Relaxed structures: Im-3m Cs(110) on Fm-3m Ag(110)

4 cells of Cs(110) on 9 of Ag(110), with [1-10] along [1-1-4]; the film is strained by −0.6% and −0.6% in the plane and +0.4% along its normal. The learned potential PET-MAD placed the film on the substrate, for up to three pairs of terminations. DFT then relaxed up to 6 Å on each side of the interface, with the rest of the substrate held and the rest of the film rigid, and the same atoms of each slab alone.

The interface (Ag72Cs12), relaxed in r2SCAN+rVV10:
84
Lattice="2.8869 8.1653 0 -11.5475 4.0827 0 0 0 35.84" pbc="T T F"
Ag -4.33 2.042 7.125
Ag -1.443 2.042 7.125
Ag -10.104 6.125 7.125
Ag -7.217 6.125 7.125
Ag -4.33 6.125 7.125
Ag -1.443 6.125 7.125
Ag 1.444 6.125 7.125
Ag -7.217 10.208 7.125
Ag -4.33 10.208 7.125
Ag -11.545 4.084 8.448
Ag -8.658 4.084 8.448
Ag -5.771 4.084 8.448
Ag -2.884 4.084 8.448
Ag 0.003 4.084 8.448
Ag -8.658 8.166 8.448
Ag -5.771 8.166 8.448
Ag -2.884 8.166 8.448
Ag 0.003 8.166 8.448
Ag -4.326 2.042 9.948
Ag -1.439 2.042 9.948
Ag -10.1 6.125 9.948
Ag -7.213 6.125 9.948
Ag -4.326 6.125 9.948
Ag -1.439 6.125 9.948
Ag 1.448 6.125 9.948
Ag -7.213 10.207 9.948
Ag -4.326 10.207 9.948
Ag 0.001 0.001 11.371
Ag -8.66 4.083 11.371
Ag -5.773 4.083 11.371
Ag -2.886 4.083 11.371
Ag 0.001 4.083 11.371
Ag -8.66 8.166 11.371
Ag -5.773 8.166 11.371
Ag -2.886 8.166 11.371
Ag 0.001 8.166 11.371
Ag -4.341 2.042 12.839
Ag -1.442 2.042 12.842
Ag -10.112 6.125 12.844
Ag -7.213 6.125 12.838
Ag -4.333 6.118 12.843
Ag -1.443 6.119 12.839
Ag 1.441 6.123 12.835
Ag -7.221 10.209 12.837
Ag -4.333 10.212 12.841
Ag -8.666 4.102 14.24
Ag -2.893 4.067 14.241
Ag -8.666 8.157 14.241
Ag -0.008 8.171 14.241
Ag -0.001 0.007 14.272
Ag -5.779 4.087 14.283
Ag -0.009 4.074 14.278
Ag -5.774 8.162 14.256
Ag -2.897 8.161 14.252
Ag 1.425 6.131 15.736
Ag -4.338 2.038 15.782
Ag -1.433 1.998 15.81
Ag -7.235 6.127 15.79
Ag -4.337 6.11 15.79
Ag -1.488 6.099 15.766
Ag -10.128 6.16 15.824
Ag -7.19 10.219 15.753
Ag -4.341 10.223 15.774
Ag -2.897 4.029 17.043
Ag -8.676 4.107 17.044
Ag -0.048 8.072 17.042
Ag -8.655 8.279 17.031
Ag -0.028 4.116 17.15
Ag -5.784 8.11 17.087
Ag -2.906 8.227 17.075
Ag -8.643 12.199 17.134
Ag -5.781 4.088 17.161
Cs -2.984 6.104 19.737
Cs -5.191 10.214 19.742
Cs -2.181 1.67 19.755
Cs -8.878 6.472 19.757
Cs -0.579 4.619 24.313
Cs -6.353 6.661 24.313
Cs -2.023 9.723 24.313
Cs -7.796 11.764 24.313
Cs -3.465 5.639 28.681
Cs -9.239 7.68 28.681
Cs 0.866 8.701 28.681
Cs -4.908 10.742 28.681

The strained slab of Im-3m Cs(110) alone (Cs12), relaxed in r2SCAN+rVV10:
12
Lattice="2.8869 8.1653 0 -11.5475 4.0827 0 0 0 22.4" pbc="T T F"
Cs -3.496 5.646 6.829
Cs -9.27 7.687 6.829
Cs 0.834 8.708 6.829
Cs -4.939 10.749 6.829
Cs -0.609 4.625 11.203
Cs -6.383 6.667 11.203
Cs -2.052 9.729 11.203
Cs -7.826 11.77 11.203
Cs -3.495 5.645 15.572
Cs -9.268 7.686 15.572
Cs 0.836 8.707 15.572
Cs -4.938 10.748 15.572
